Relaxed structures: Fm-3m HfO2(111) on F-43m BeSe(111)B

4 cells of HfO2(111) on 4 of BeSe(111)B, with [1-10] along [10-1]; the film is strained by +2.3% and +2.3% in the plane and −2.5% along its normal. The learned potential PET-MAD placed the film on the substrate, for up to three pairs of terminations. DFT then relaxed up to 6 Å on each side of the interface, with the rest of the substrate held and the rest of the film rigid, and the same atoms of each slab alone.

The interface (32 Be, 28 Hf, 56 O and 32 Se atoms), relaxed in r2SCAN+rVV10:
148
Lattice="7.291 0 0 -3.6455 6.3142 0 0 0 56" pbc="T T F"
Be 1.823 1.179 6.994
Be 0.113 4.145 6.992
Be 3.534 4.146 6.996
Se -0.087 2.054 7.059
Se 3.734 2.053 7.06
Se -1.821 5.26 7.093
Se 1.824 5.366 7.059
Be 0.005 2.103 9.29
Be 3.645 2.103 9.292
Be 1.826 5.255 9.29
Be -1.821 5.259 9.383
Se 3.654 0 10.078
Se 7.287 0.002 10.078
Se 5.471 3.147 10.078
Se 1.824 3.154 10.084
Be 0 0 12.299
Be 3.646 0 12.299
Be -1.823 3.157 12.299
Be 1.823 3.157 12.299
Se 1.823 1.052 13.043
Se 5.468 1.052 13.043
Se 0 4.209 13.043
Se 3.646 4.209 13.043
Be 1.823 1.052 15.276
Be 5.468 1.052 15.276
Be 0 4.209 15.276
Be 3.646 4.209 15.276
Se 0 2.105 16.02
Se 3.646 2.105 16.02
Se -1.823 5.262 16.02
Se 1.823 5.262 16.02
Be 0 2.105 18.252
Be 3.646 2.105 18.252
Be -1.823 5.262 18.252
Be 1.823 5.262 18.252
Se 0 0 18.996
Se 3.646 0 18.996
Se -1.823 3.157 18.996
Se 1.823 3.157 18.996
Be 0 0 21.229
Be 3.646 0 21.229
Be -1.823 3.157 21.229
Be 1.823 3.157 21.229
Se 1.823 1.052 21.973
Se 5.468 1.052 21.973
Se 0 4.209 21.973
Se 3.646 4.209 21.973
Be 1.813 1.047 24.202
Be 5.477 1.047 24.201
Be -0.001 4.209 24.209
Be 3.645 4.221 24.2
Se -0.001 2.102 24.946
Se 3.646 2.106 24.938
Se -1.826 5.263 24.945
Se 1.824 5.263 24.944
Be 3.648 2.11 27.133
Be -0.001 2.031 27.172
Be -1.887 5.299 27.17
Be 1.884 5.298 27.168
Se 3.643 0.016 27.966
Se 1.832 3.149 27.971
Se 5.459 3.152 27.98
Se 3.643 6.313 28.015
Be 0.006 4.22 28.781
O 0.011 4.226 30.248
O 1.732 0.996 30.667
O 5.542 0.993 30.662
O 3.635 4.302 30.658
Hf 3.637 6.307 31.083
Hf 3.638 0.023 31.275
Hf 1.845 3.135 31.276
Hf 5.422 3.13 31.278
O 3.639 2.102 31.812
O -0.013 2.39 31.977
O -1.585 5.106 31.983
O 1.575 5.114 31.992
O 7.288 0.001 33.15
O 3.632 0.133 33.394
O 1.93 3.073 33.397
O 5.34 3.077 33.402
Hf -0.008 2.08 34.039
Hf -1.846 5.265 34.042
Hf 1.83 5.265 34.047
Hf 3.635 2.096 34.065
O -0.007 4.205 34.662
O 1.718 0.988 34.764
O 5.555 0.985 34.759
O 3.634 4.315 34.756
O -0.01 2.096 36.213
O 3.636 2.096 36.213
O -1.833 5.254 36.213
O 1.813 5.254 36.213
Hf 1.813 1.044 36.9
Hf 5.458 1.044 36.9
Hf -0.01 4.201 36.9
Hf 3.636 4.201 36.9
O 1.813 3.149 37.587
O 5.458 3.149 37.587
O -0.01 6.306 37.587
O 3.636 6.306 37.587
O 1.813 1.044 39.05
O 5.458 1.044 39.05
O -0.01 4.201 39.05
O 3.636 4.201 39.05
Hf 1.813 3.149 39.736
Hf 5.458 3.149 39.736
Hf -0.01 6.306 39.736
Hf 3.636 6.306 39.736
O -0.01 2.096 40.423
O 3.636 2.096 40.423
O -1.832 5.253 40.423
O 1.813 5.253 40.423
O 1.813 3.149 41.886
O 5.458 3.149 41.886
O -0.01 6.306 41.886
O 3.635 6.306 41.886
Hf -0.01 2.097 42.572
Hf 3.636 2.097 42.572
Hf -1.833 5.254 42.572
Hf 1.813 5.254 42.572
O 1.813 1.044 43.26
O 5.458 1.044 43.26
O -0.01 4.201 43.26
O 3.636 4.201 43.26
O -0.01 2.095 44.734
O 3.636 2.095 44.734
O -1.833 5.252 44.734
O 1.813 5.252 44.734
Hf 1.805 1.042 45.422
Hf 5.451 1.042 45.422
Hf -0.018 4.2 45.422
Hf 3.628 4.2 45.422
O 1.814 3.147 46.129
O 5.46 3.147 46.129
O -0.009 6.304 46.129
O 3.637 6.304 46.129
O 1.813 1.042 47.528
O 5.458 1.042 47.528
O -0.01 4.199 47.528
O 3.635 4.199 47.528
Hf 1.808 3.141 48.224
Hf 5.453 3.141 48.224
Hf -0.015 6.298 48.224
Hf 3.631 6.298 48.224
O -0.008 2.096 48.975
O 3.637 2.096 48.975
O -1.831 5.253 48.975
O 1.814 5.253 48.975

The strained slab of Fm-3m HfO2(111) alone (28 Hf and 56 O atoms), relaxed in r2SCAN+rVV10:
84
Lattice="7.291 0 0 -3.6455 6.3142 0 0 0 32" pbc="T T F"
O 5.906 1.247 6.612
O 3.408 4.28 6.919
O 1.837 1.104 6.959
O 0.135 4.153 6.957
Hf 1.866 3.117 7.538
Hf 3.56 6.312 7.611
Hf -1.649 2.982 7.667
Hf -0.165 6.215 7.755
O 3.89 1.937 8.292
O -1.83 5.163 8.255
O 1.734 5.654 8.42
O -0.027 2.071 8.503
O 1.998 3.238 9.559
O 5.426 3.2 9.835
O -3.559 6.216 9.785
O -0.19 6.287 9.851
Hf 3.622 2.104 10.442
Hf -0.027 2.059 10.546
Hf -1.881 5.196 10.459
Hf 1.844 5.231 10.47
O 5.479 1.021 11.116
O 0.099 4.123 11.148
O 1.78 1.189 11.192
O 3.573 4.175 11.227
O -0.012 2.097 12.649
O 3.633 2.097 12.649
O -1.835 5.254 12.649
O 1.81 5.254 12.649
Hf 1.81 1.045 13.336
Hf 5.456 1.045 13.336
Hf -0.012 4.202 13.336
Hf 3.633 4.202 13.336
O 1.81 3.149 14.023
O 5.456 3.149 14.023
O -0.012 6.306 14.023
O 3.633 6.306 14.023
O 1.81 1.044 15.486
O 5.456 1.044 15.486
O -0.013 4.202 15.486
O 3.633 4.202 15.486
Hf 1.811 3.149 16.172
Hf 5.456 3.149 16.172
Hf -0.012 6.306 16.172
Hf 3.633 6.306 16.172
O -0.012 2.097 16.859
O 3.633 2.097 16.859
O -1.835 5.254 16.859
O 1.81 5.254 16.859
O 1.81 3.149 18.322
O 5.456 3.149 18.322
O -0.012 6.306 18.322
O 3.633 6.306 18.322
Hf -0.012 2.097 19.009
Hf 3.633 2.097 19.009
Hf -1.835 5.254 19.009
Hf 1.811 5.254 19.009
O 1.81 1.044 19.696
O 5.456 1.044 19.696
O -0.012 4.202 19.696
O 3.633 4.202 19.696
O -0.012 2.095 21.17
O 3.633 2.095 21.17
O -1.835 5.252 21.17
O 1.811 5.252 21.17
Hf 1.803 1.043 21.858
Hf 5.448 1.043 21.858
Hf -0.02 4.2 21.858
Hf 3.625 4.2 21.858
O 1.812 3.148 22.565
O 5.457 3.148 22.565
O -0.011 6.305 22.565
O 3.634 6.305 22.565
O 1.81 1.043 23.964
O 5.456 1.043 23.964
O -0.013 4.2 23.964
O 3.633 4.2 23.964
Hf 1.805 3.141 24.66
Hf 5.451 3.141 24.66
Hf -0.017 6.298 24.66
Hf 3.628 6.298 24.66
O -0.011 2.097 25.411
O 3.635 2.097 25.411
O -1.834 5.254 25.411
O 1.812 5.254 25.411

The interface (32 Be, 28 Hf, 56 O and 32 Se atoms), relaxed in r2SCAN+rVV10:
148
Lattice="7.291 0 0 -3.6455 6.3142 0 0 0 60.48" pbc="T T F"
Se 3.652 2.124 7.794
Be 3.648 2.106 9.802
Be 0.002 2.156 10.584
Be -1.768 5.231 10.584
Be 1.775 5.229 10.585
Se 5.432 3.132 10.85
Se -3.641 6.309 10.786
Se 3.648 0.044 10.85
Se 1.864 3.13 10.854
Be -1.818 3.155 13.132
Be 1.824 3.155 13.135
Be -3.644 6.311 13.147
Be 0.003 6.311 13.133
Se 1.824 1.049 13.841
Se 5.472 1.05 13.841
Se 3.649 4.208 13.841
Se 0.003 4.208 13.852
Be 1.823 1.052 16.087
Be 5.468 1.052 16.087
Be 0 4.209 16.087
Be 3.646 4.209 16.087
Se 0 2.105 16.831
Se 3.646 2.105 16.831
Se -1.823 5.262 16.831
Se 1.823 5.262 16.831
Be 0 2.105 19.064
Be 3.646 2.105 19.064
Be -1.823 5.262 19.064
Be 1.823 5.262 19.064
Se 0 0 19.808
Se 3.646 0 19.808
Se -1.823 3.157 19.808
Se 1.823 3.157 19.808
Be 0 0 22.04
Be 3.646 0 22.04
Be -1.823 3.157 22.04
Be 1.823 3.157 22.04
Se 1.823 1.052 22.784
Se 5.468 1.052 22.784
Se 0 4.209 22.784
Se 3.646 4.209 22.784
Be 1.823 1.052 25.017
Be 5.468 1.052 25.017
Be 0 4.209 25.017
Be 3.646 4.209 25.017
Se 0 2.105 25.761
Se 3.646 2.105 25.761
Se -1.823 5.262 25.761
Se 1.823 5.262 25.761
Be 3.644 2.011 27.99
Be -0.003 2.084 28.004
Be -1.774 5.325 28.003
Be 1.769 5.325 28.002
Se -0.003 0.007 28.744
Se -1.822 3.177 28.706
Se 1.817 3.176 28.703
Se -0.002 6.298 28.834
Be 2.233 2.961 30.792
Be 5.045 2.962 30.794
Be -0.007 0.029 30.953
Se 3.637 4.266 31.809
Se 1.702 1.215 31.873
Se 5.577 1.217 31.877
Be 3.637 0.277 32.371
O -0.015 5.766 33.612
O -0.023 0.13 34.399
O -1.719 3.249 34.399
O 1.668 3.247 34.399
Hf -0.027 2.123 34.704
Hf -1.816 5.325 34.93
Hf 1.764 5.325 34.93
Hf 3.62 2.395 35.006
O 3.62 4.327 35.546
O 2.178 0.993 35.56
O 5.067 0.996 35.559
O -0.026 4.66 35.78
O -0.025 2.115 36.737
O 3.62 2.369 37.107
O -2.001 5.371 37.076
O 1.949 5.372 37.077
Hf 1.789 1.157 37.68
Hf 5.453 1.158 37.68
Hf 3.619 4.373 37.744
Hf -0.025 4.319 37.755
O 3.62 0.111 38.335
O -1.719 3.225 38.403
O 1.669 3.225 38.403
O -0.025 0.253 38.459
O 1.797 1.185 39.88
O 5.443 1.185 39.88
O -0.025 4.342 39.88
O 3.62 4.342 39.88
Hf -0.025 0.132 40.567
Hf 3.621 0.132 40.567
Hf -1.848 3.289 40.567
Hf 1.798 3.289 40.567
O -0.025 2.237 41.254
O 3.62 2.237 41.254
O -1.848 5.394 41.254
O 1.798 5.394 41.254
O -0.025 0.132 42.717
O 3.62 0.132 42.717
O -1.848 3.289 42.717
O 1.797 3.289 42.717
Hf -0.025 2.237 43.403
Hf 3.621 2.237 43.403
Hf -1.848 5.394 43.403
Hf 1.798 5.394 43.403
O 1.798 1.184 44.09
O 5.443 1.184 44.09
O -0.025 4.341 44.09
O 3.62 4.341 44.09
O -0.025 2.237 45.553
O 3.62 2.237 45.553
O -1.848 5.394 45.553
O 1.797 5.394 45.553
Hf 1.798 1.185 46.239
Hf 5.443 1.185 46.239
Hf -0.025 4.342 46.239
Hf 3.621 4.342 46.239
O -0.025 0.132 46.927
O 3.62 0.132 46.927
O -1.848 3.289 46.927
O 1.798 3.289 46.927
O 1.798 1.183 48.401
O 5.443 1.183 48.401
O -0.025 4.34 48.401
O 3.62 4.34 48.401
Hf -0.033 0.131 49.089
Hf 3.613 0.131 49.089
Hf -1.856 3.288 49.089
Hf 1.79 3.288 49.089
O -0.024 2.235 49.796
O 3.622 2.235 49.796
O -1.847 5.392 49.796
O 1.799 5.392 49.796
O -0.025 0.13 51.195
O 3.62 0.13 51.195
O -1.848 3.287 51.195
O 1.797 3.287 51.195
Hf -0.03 2.229 51.891
Hf 3.615 2.229 51.891
Hf -1.853 5.386 51.891
Hf 1.793 5.386 51.891
O 1.799 1.184 52.642
O 5.445 1.184 52.642
O -0.024 4.341 52.642
O 3.622 4.341 52.642
